Relaxed structures from a DFT study of one HCl molecule in amorphous sp²-bonded BN

They can include metastable forms, forms that only their symmetry keeps from distorting, and reference structures, such as a clean host or a free molecule. Many lattices were held, and may come from another functional. Learned potentials proposed many of the starting structures, and made any amorphous part.

A cell of the film with one added HCl (66 B, 1 Cl, 1 H and 66 N atoms), relaxed in r2SCAN+rVV10:
134
Lattice="10.8452 0.2062 -0.0122 0.2051 10.6247 0.0853 -0.0116 0.0853 10.9186" pbc="T T T"
N 4.745 0.246 0.077
N 6.781 1.621 0.116
B 10.396 2.689 0.232
N 2.484 3.75 0.26
B 3.369 4.909 0.371
N 10.807 1.338 0.583
B 1.035 7.732 0.609
B 1.383 1.168 0.906
N 10.571 7.441 0.9
B 10.159 10.788 0.92
N 8.849 5.009 1.043
B 5.638 5.651 1.004
B 3.201 8.922 1.131
N 0.081 3.524 1.152
N 4.431 4.932 1.34
B 1.475 3.714 1.359
B 6.945 1.25 1.511
B 4.993 10.556 1.541
N 1.985 8.225 1.606
B 10.008 4.604 1.816
B 8.077 6.017 1.792
N 6.649 5.95 2.017
N 4.084 9.565 2.075
N 5.772 0.699 2.22
N 1.971 1.232 2.226
B 10.053 7.626 2.203
N 8.109 1.714 2.303
N 9.812 10.411 2.308
B 2.846 2.413 2.494
B 4.51 4.107 2.541
N 2.112 3.726 2.625
N 4.213 2.637 2.673
N 8.84 6.953 2.683
B 8.938 0.767 3.034
B 5.412 1.859 2.956
B 1.515 7.891 2.985
N 10.242 4.992 3.218
N 10.911 8.315 3.164
B 10.763 9.738 3.181
B 7.751 2.645 3.347
B 1.768 0.416 3.406
B 6.228 5.725 3.42
H 8.054 8.114 3.406
B 3.924 9.685 3.548
N 5.296 4.651 3.587
B 9.524 6.128 3.729
N 6.389 2.55 3.774
B 1.706 3.945 3.993
N 2.241 7.296 4.04
Cl 7.496 9.211 4.037
N 3.04 0.163 4.078
B 10.168 3.74 4.052
N 0.762 10.402 4.058
N 8.809 3.258 4.211
B 3.655 7.427 4.439
N 4.372 8.679 4.446
N 9.175 0.901 4.53
B 5.757 3.629 4.511
N 0.637 3.096 4.604
N 2.438 4.942 4.68
N 6.727 6.327 4.683
B 10.521 0.659 4.94
B 1.682 6.192 4.868
N 9.311 6.324 5.145
B 8.663 2.136 5.204
N 4.298 6.399 5.172
B 3.278 0.565 5.436
B 7.927 5.977 5.428
B 1.178 2.072 5.478
B 5.628 6.885 5.48
B 3.459 5.33 5.62
N 2.615 1.827 5.819
B 4.812 9.059 5.804
N 5.749 3.62 5.952
N 0.22 1.177 6.132
N 0.872 6.12 6.089
B 10.287 6.216 6.224
B 7.198 3.777 6.315
N 8.011 2.515 6.413
N 5.625 8.031 6.446
N 4.379 10.368 6.352
N 7.701 5.085 6.576
B 5.243 2.466 6.713
N 5.979 1.243 7.033
N 3.147 5.226 7.046
B 1.775 5.699 7.235
B 2.796 2.077 7.275
B 4.989 0.188 7.424
B 7.321 1.673 7.409
B 0.384 1.274 7.547
N 4.074 2.602 7.632
N 9.753 5.974 7.566
B 8.369 5.574 7.745
B 4.268 5.528 7.938
B 5.553 7.74 7.88
N 1.695 1.677 8.126
N 4.528 6.904 8.456
N 10.185 1.247 8.572
N 5.23 4.592 8.558
N 1.232 5.864 8.561
B 10.644 5.965 8.681
N 6.666 8.193 8.748
N 7.791 1.793 8.756
B 4.623 3.297 8.81
N 5.163 10.13 8.791
N 7.548 5.869 8.931
B 9.169 2.215 9.089
B 6.497 9.534 9.155
B 6.231 5.452 9.342
B 7.655 7.333 9.319
B 1.755 0.972 9.405
N 1.34 10.237 9.516
B 10.758 10.804 9.556
B 1.939 6.525 9.661
B 7.334 1.026 9.901
B 4.449 6.576 9.906
B 2.034 9.07 9.946
N 7.545 10.17 9.88
N 10.06 5.813 10.003
N 4.466 2.646 10.116
N 9.501 3.245 10.107
N 1.33 7.788 10.089
N 8.715 7.941 10.117
B 4.396 10.091 10.095
B 8.697 9.402 10.244
N 3.172 6.085 10.358
N 5.698 6.185 10.534
B 3.057 2.667 10.624
B 9.34 4.725 10.559
B 9.789 7.109 10.639
N 3.375 9.177 10.571
N 9.862 10.207 10.618
N 2.222 1.484 10.653
B 5.304 1.614 10.668

A cell of the film with one added HCl (66 B, 1 Cl, 1 H and 66 N atoms), relaxed in r2SCAN+rVV10:
134
Lattice="11.0227 0.1181 -0.1076 0.1156 10.664 0.1568 -0.1071 0.159 11.0106" pbc="T T T"
N 5.83 4.509 0.095
B 5.736 10.062 0.15
N 8.452 4.016 0.319
B 9.553 4.976 0.313
B 2.393 0.998 0.443
N 10.769 2.89 0.365
B 9.221 2.789 0.477
N 3.329 4.389 0.543
N 8.205 7.709 0.545
N 8.57 1.478 0.662
B 7.104 4.563 0.806
B 4.635 4.99 0.821
N 2.124 2.309 0.972
B 10.257 9.401 1.047
B 7.782 9.012 1.074
B 3.544 9.584 1.225
N 6.378 9.39 1.251
B 0.718 2.163 1.359
N 8.89 9.799 1.385
B 2.751 3.504 1.525
N 9.697 5.825 1.51
B 8.81 7.035 1.633
N 2.508 10.539 1.575
B 8.844 0.478 1.724
H 6.739 1.862 1.747
N 4.795 6.069 1.717
N 4.109 8.442 1.945
N 7.153 5.326 2.016
B 5.566 8.525 2.079
N 0.348 9.454 2.059
B 6.105 6.295 2.246
B 1.179 10.618 2.197
Cl 5.578 1.821 2.348
B 3.808 7.024 2.253
N 0.46 1.255 2.439
B 10.952 5.881 2.38
B 8.47 5.581 2.729
N 0.497 7.03 2.823
B 11.05 8.554 2.907
N 2.692 3.712 3.001
N 0.239 4.426 3.046
N 8.616 7.088 3.037
N 6.244 7.572 2.976
N 9.288 0.545 3.103
B 10.359 1.519 3.258
N 2.929 6.56 3.283
B 10.068 3.9 3.523
B 1.456 3.854 3.7
N 8.833 4.575 3.717
B 1.693 7.149 3.658
B 7.505 7.655 3.718
B 3.67 3.73 4.084
N 10.245 2.599 4.208
N 10.452 8.976 4.175
B 9.543 10.099 4.285
B 3.744 6.146 4.43
N 4.454 4.894 4.489
N 1.545 7.856 4.886
N 3.562 2.697 5.131
B 8.69 4.857 5.145
N 7.581 7.995 5.147
N 1.33 3.525 5.164
B 0.183 8.169 5.307
B 0.032 2.996 5.425
N 8.778 10.216 5.523
B 5.318 4.646 5.636
N 3.726 7 5.593
B 4.782 2.28 5.739
N 9.228 6.132 5.674
N 5.822 3.27 5.761
B 7.666 9.328 5.764
B 2.579 7.804 5.871
B 7.16 2.856 5.999
B 2.479 3.054 6.004
N 8.162 3.894 6.057
B 8.083 7 6.06
N 7.392 1.447 6.241
B 8.644 0.711 6.276
N 4.897 0.953 6.335
B 6.268 0.506 6.356
N 10.949 7.834 6.54
N 10.481 3.178 6.635
N 5.56 5.699 6.597
B 4.758 6.915 6.579
B 10.239 6.533 6.656
N 6.661 9.761 6.696
B 9.198 3.655 7.041
N 2.356 8.416 7.194
N 9.74 0.859 7.276
B 10.661 1.965 7.414
N 7.518 6.803 7.443
N 2.66 3.065 7.473
N 4.84 8.094 7.487
B 6.616 5.661 7.629
B 1.006 8.082 7.636
B 4.337 0.725 7.678
B 6.125 8.798 7.68
B 3.657 8.892 7.752
N 10.495 5.909 7.932
B 3.91 3.087 8.328
N 3.847 10.236 8.431
N 0.676 1.888 8.464
B 1.589 3.03 8.502
N 8.988 3.88 8.459
N 4.703 1.887 8.585
B 7.914 7.622 8.6
N 6.581 4.686 8.744
B 9.853 10.866 8.742
B 9.897 4.94 8.809
B 10.478 7.053 8.842
N 7.031 8.747 8.871
B 7.612 3.69 8.988
N 0.539 7.924 9.02
N 4.075 4.21 9.247
B 1.005 0.759 9.255
B 5.944 1.662 9.316
N 9.129 7.414 9.323
B 7.418 10.055 9.409
N 7.159 2.387 9.495
N 0.136 10.396 9.457
N 8.619 10.76 9.494
N 1.574 3.836 9.709
B 5.442 4.493 9.689
B 0.15 8.995 9.888
B 3.471 10.578 9.86
N 6.341 0.327 10.028
N 2.241 0.725 10.041
B 2.92 4.24 10.16
N 10.401 5.147 10.222
B 7.827 1.224 10.261
B 0.284 3.899 10.526
B 9.178 8.031 10.585
N 10.351 8.754 10.913
N 4.223 10.132 11.02

A cell of the film with one added HCl (66 B, 1 Cl, 1 H and 66 N atoms), relaxed in r2SCAN+rVV10:
134
Lattice="11.0227 0.1181 -0.1076 0.1156 10.664 0.1568 -0.1071 0.159 11.0106" pbc="T T T"
N 5.834 4.463 0.119
B 5.731 10.043 0.11
N 8.459 4.003 0.325
B 9.556 4.965 0.321
B 2.388 0.989 0.449
N 10.786 2.904 0.382
B 9.237 2.777 0.474
N 8.222 7.683 0.532
N 8.626 1.454 0.617
N 3.332 4.378 0.559
B 7.113 4.531 0.824
B 4.643 4.968 0.836
N 2.135 2.298 0.99
B 7.781 8.987 1.043
B 10.244 9.393 1.039
N 6.372 9.341 1.183
B 3.534 9.571 1.212
B 0.726 2.159 1.371
N 8.873 9.784 1.373
B 2.755 3.494 1.541
N 9.703 5.811 1.52
B 8.821 7.024 1.63
N 2.49 10.517 1.564
B 8.836 0.474 1.697
N 4.8 6.047 1.727
N 4.103 8.416 1.907
N 7.159 5.311 2.025
B 5.563 8.503 2.038
N 0.329 9.444 2.058
B 6.111 6.283 2.248
B 3.807 7.009 2.244
B 1.166 10.604 2.191
N 0.459 1.244 2.442
B 10.957 5.869 2.389
B 8.478 5.576 2.733
N 0.496 7.022 2.829
B 11.037 8.546 2.907
N 2.7 3.702 3.018
N 8.616 7.085 3.032
N 6.243 7.571 2.959
N 9.281 0.539 3.083
N 0.244 4.414 3.058
Cl 5.326 0.606 3.268
B 10.35 1.507 3.251
N 2.93 6.558 3.284
B 10.069 3.889 3.531
B 1.458 3.841 3.713
N 8.841 4.575 3.727
B 1.694 7.151 3.656
B 7.502 7.659 3.705
B 3.669 3.738 4.105
N 10.239 2.584 4.21
N 10.441 8.974 4.173
B 9.532 10.102 4.271
H 4.713 0.442 4.413
B 3.749 6.154 4.431
N 4.46 4.901 4.499
N 1.546 7.869 4.879
N 7.574 8.001 5.137
N 3.561 2.719 5.165
N 1.324 3.512 5.174
B 8.692 4.862 5.15
B 0.18 8.175 5.303
B 0.023 2.984 5.427
N 8.769 10.227 5.513
N 3.729 7.014 5.59
B 5.315 4.661 5.655
N 9.225 6.14 5.675
B 7.657 9.337 5.75
B 4.78 2.313 5.777
N 5.822 3.286 5.791
B 2.579 7.816 5.864
B 7.162 2.864 6.016
B 2.468 3.062 6.028
N 8.161 3.9 6.063
B 8.078 7.007 6.053
B 8.649 0.715 6.271
N 4.89 0.958 6.336
N 7.392 1.453 6.265
B 6.277 0.514 6.377
N 10.951 7.837 6.537
N 10.475 3.18 6.636
N 5.545 5.708 6.618
B 4.75 6.927 6.587
B 10.241 6.536 6.654
N 6.651 9.767 6.688
B 9.198 3.661 7.047
N 2.354 8.429 7.187
N 9.752 0.856 7.261
B 10.658 1.97 7.417
N 7.512 6.807 7.437
N 2.651 3.07 7.494
N 4.835 8.106 7.491
B 6.61 5.668 7.643
B 1.007 8.088 7.63
B 4.331 0.736 7.688
B 6.126 8.8 7.678
B 3.651 8.904 7.751
N 10.506 5.907 7.927
B 3.908 3.093 8.342
N 3.834 10.249 8.428
N 0.66 1.902 8.481
B 1.582 3.037 8.522
N 8.989 3.89 8.463
N 4.709 1.896 8.585
B 7.919 7.626 8.589
B 9.859 10.86 8.726
N 6.582 4.694 8.761
B 9.903 4.945 8.811
B 10.487 7.056 8.83
N 7.037 8.749 8.861
B 7.617 3.695 8.997
N 0.548 7.924 9.014
B 0.996 0.767 9.26
B 5.957 1.658 9.311
N 4.077 4.213 9.261
N 9.137 7.418 9.304
B 7.421 10.06 9.395
N 0.14 10.393 9.447
N 7.171 2.384 9.487
N 8.624 10.758 9.472
N 1.577 3.842 9.727
B 5.447 4.482 9.707
B 0.155 8.995 9.882
B 3.459 10.589 9.858
N 6.334 0.318 9.998
N 2.232 0.736 10.041
B 7.86 1.229 10.249
B 2.923 4.239 10.175
N 10.4 5.15 10.224
B 0.289 3.909 10.541
B 9.19 8.019 10.572
N 10.355 8.751 10.904
N 4.213 10.144 11.014

A cell of the film with one added HCl (66 B, 1 Cl, 1 H and 66 N atoms), relaxed in r2SCAN+rVV10:
134
Lattice="10.7095 0.0371 0.2202 0.0365 11.1966 -0.1122 0.2202 -0.1127 10.8775" pbc="T T T"
N 2.149 4.218 0.047
N 4.461 5.23 0.118
N 5.902 3.204 0.179
N 3.962 1.603 0.283
N 2.663 7.006 0.335
N 6.738 0.834 0.389
B 6.992 2.289 0.484
B 9.331 7.52 0.453
B 9.736 3.063 0.569
B 5.702 4.586 0.622
B 3.39 8.213 0.591
N 10.301 1.636 0.833
N 8.21 2.938 0.841
B 3.527 5.976 0.946
N 5.784 9.786 0.903
B 9.826 9.852 0.873
N 8.534 6.483 1.181
N 10.127 8.454 1.234
B 2.245 3.529 1.297
B 6.555 11.008 1.274
B 0.684 1.559 1.488
B 3.799 1.931 1.682
N 6.512 5.075 1.748
B 7.151 6.414 1.74
B 5.542 8.591 1.738
N 9.749 4.223 1.825
N 4.152 8.18 1.841
N 3.563 3.371 1.939
B 9.585 5.729 1.87
N 1.139 2.889 2.011
B 8.377 3.571 2.055
N 9.654 10.645 2.086
N 1.208 0.37 2.171
N 3.597 5.789 2.395
N 6.505 7.592 2.401
B 0.105 3.745 2.49
B 10.689 7.948 2.537
N 7.215 11.157 2.592
B 4.072 4.428 2.72
N 10.53 6.489 2.701
N 3.642 1.016 2.777
B 3.68 7.152 2.832
B 8.436 10.424 2.817
B 10.736 11.05 2.877
B 2.423 0.285 2.994
B 6.454 4.2 2.985
N 7.66 3.474 3.327
N 0.894 8.527 3.329
N 5.204 4.066 3.624
B 0.293 5.782 3.689
B 5.988 7.694 3.787
B 6.764 0.559 3.94
B 1.102 9.891 3.898
B 4.356 1.271 4.049
N 10.756 4.394 3.988
N 8.537 9.605 4.008
N 2.382 10.608 4.032
B 1.694 7.565 4.126
N 3.124 7.591 4.131
N 6.122 9.069 4.27
N 5.395 0.31 4.424
N 10.68 10.822 4.361
B 8.096 2.687 4.518
N 5.305 6.784 4.697
B 7.479 9.01 4.745
B 5.207 10.092 4.695
N 7.76 1.33 4.831
N 1.048 6.431 4.757
B 4.689 3.605 4.916
B 9.44 10.307 4.863
N 3.973 2.359 4.975
B 4.021 7.328 5.173
B 10.308 4.046 5.278
B 3.058 10.793 5.308
B 5.761 5.685 5.47
N 8.902 3.466 5.566
N 4.107 9.842 5.558
N 7.218 5.734 5.76
B 1.426 5.548 5.895
N 4.783 4.602 5.987
N 7.84 8.354 6.039
N 0.475 4.486 6.066
B 8.215 0.775 6.208
B 3.264 1.99 6.192
B 7.921 4.556 6.237
N 8.841 10.627 6.18
N 2.882 0.599 6.46
B 7.713 6.988 6.48
N 3.779 7.667 6.584
B 3.809 9.089 6.737
B 3.528 4.453 6.773
N 2.525 5.581 6.916
B 8.47 9.391 6.899
B 8.923 2.935 7.183
N 3.158 3.04 7.192
N 8.219 1.636 7.346
B 2.962 6.909 7.46
N 8.101 4.208 7.579
B 10.733 4.285 7.613
B 3.187 0.056 7.803
N 10.289 2.97 7.837
N 8.234 6.736 7.838
N 3.335 9.785 7.921
B 8.76 5.388 8.037
N 8.903 9.082 8.271
N 10.157 5.394 8.356
B 3.464 2.476 8.491
B 8.492 1.017 8.614
H 7.003 6.892 8.619
B 8.94 7.732 8.683
N 3.408 1.041 8.826
N 2.673 7.51 8.784
N 7.749 11.037 8.905
B 3.269 8.86 9.077
B 10.234 2.672 9.218
B 8.852 10.119 9.293
N 4.216 3.305 9.405
B 10.55 6.219 9.414
N 9.498 1.449 9.533
Cl 5.979 7.328 9.454
N 5.324 10.855 9.659
N 1.08 5.81 9.843
B 2.208 6.739 9.941
N 9.651 7.283 9.868
B 6.656 0.11 9.965
B 4.198 0.625 9.976
B 1.096 4.432 10.247
N 10.691 3.528 10.279
B 3.733 4.307 10.295
B 4.88 2.614 10.512
N 3.789 9.116 10.452
N 9.684 10.4 10.5
B 5.045 9.852 10.647
B 9.875 0.683 10.709

A cell of the film with one added HCl (66 B, 1 Cl, 1 H and 66 N atoms), relaxed in r2SCAN+rVV10:
134
Lattice="10.7095 0.0371 0.2202 0.0365 11.1966 -0.1122 0.2202 -0.1127 10.8775" pbc="T T T"
N 2.165 4.271 0.023
N 4.499 5.297 0.049
N 5.898 3.214 0.174
N 3.964 1.595 0.272
N 2.651 7.022 0.315
N 6.743 0.852 0.43
B 6.992 2.31 0.504
B 9.325 7.526 0.462
B 9.739 3.09 0.591
B 5.711 4.604 0.596
B 3.45 8.185 0.555
N 10.281 1.653 0.857
N 8.207 2.971 0.852
B 3.524 5.986 0.901
N 5.867 9.748 0.873
B 9.809 9.858 0.882
N 8.551 6.468 1.189
N 10.124 8.458 1.239
B 2.258 3.55 1.259
B 6.6 10.994 1.287
B 0.672 1.576 1.502
B 3.792 1.924 1.667
N 6.509 5.076 1.731
B 7.175 6.396 1.739
B 5.592 8.567 1.721
N 9.759 4.22 1.85
N 4.194 8.164 1.811
N 3.58 3.376 1.887
B 9.602 5.727 1.881
N 1.16 2.913 1.985
B 8.388 3.575 2.077
N 9.651 10.631 2.11
N 1.174 0.399 2.211
N 3.595 5.784 2.349
N 6.54 7.577 2.383
B 0.131 3.752 2.5
B 10.688 7.957 2.546
N 7.234 11.117 2.615
B 4.079 4.433 2.678
N 10.545 6.492 2.706
N 3.62 1.018 2.768
B 3.693 7.142 2.8
B 8.443 10.363 2.844
B 10.708 11.062 2.912
B 2.393 0.309 3.018
B 6.453 4.202 2.967
N 7.656 3.483 3.335
N 0.886 8.543 3.34
N 5.2 4.077 3.591
B 0.309 5.788 3.696
B 6.004 7.676 3.758
B 6.768 0.554 3.942
B 1.072 9.903 3.928
B 4.362 1.265 4.026
N 10.787 4.393 4.002
N 8.555 9.511 4.014
B 1.698 7.572 4.116
N 3.127 7.576 4.093
N 2.348 10.637 4.058
N 6.135 9.049 4.234
N 5.391 0.292 4.392
N 10.636 10.824 4.401
B 8.088 2.695 4.528
N 5.309 6.764 4.646
B 5.214 10.065 4.644
N 7.741 1.338 4.837
N 1.053 6.446 4.764
B 7.472 8.958 4.763
N 4.004 2.365 4.943
B 4.688 3.618 4.878
B 9.395 10.269 4.888
B 4.03 7.304 5.127
B 10.289 4.074 5.285
B 3.102 10.777 5.287
B 5.752 5.675 5.447
N 4.117 9.781 5.489
N 8.898 3.472 5.569
N 7.187 5.715 5.774
B 1.406 5.564 5.909
N 4.762 4.609 5.952
N 0.42 4.541 6.092
N 7.764 8.32 6.079
B 8.176 0.766 6.212
B 3.35 1.985 6.177
N 8.714 10.59 6.172
B 7.889 4.546 6.253
N 3.052 0.587 6.435
N 3.814 7.624 6.547
B 7.614 6.962 6.569
B 3.881 9.047 6.692
B 3.524 4.446 6.752
N 2.518 5.568 6.915
B 8.349 9.369 6.939
H 0.391 0.79 7.245
B 8.918 2.946 7.185
N 3.19 3.029 7.175
N 8.254 1.632 7.341
B 2.985 6.89 7.432
N 8.068 4.181 7.588
B 10.678 4.324 7.637
Cl 0.581 10.767 7.554
B 3.327 0.029 7.775
N 10.295 2.979 7.857
N 8.091 6.709 7.919
N 3.503 9.755 7.891
B 8.659 5.389 8.091
N 8.722 9.062 8.33
N 10.068 5.401 8.397
B 3.494 2.467 8.476
B 8.489 1.054 8.632
B 8.761 7.701 8.738
N 3.48 1.028 8.8
N 2.721 7.503 8.752
N 7.739 11.096 8.919
B 3.381 8.825 9.032
B 10.217 2.706 9.252
B 8.798 10.129 9.317
N 4.215 3.306 9.405
B 10.499 6.256 9.416
N 9.458 1.505 9.579
N 5.36 10.863 9.677
N 1.058 5.854 9.816
B 2.205 6.763 9.913
N 9.6 7.31 9.881
B 6.671 0.152 9.993
B 4.228 0.62 9.971
B 1.097 4.48 10.236
N 10.703 3.553 10.301
B 3.754 4.342 10.261
N 3.926 9.036 10.392
B 4.877 2.617 10.513
N 9.633 10.42 10.523
B 5.129 9.825 10.626
B 9.835 0.708 10.738
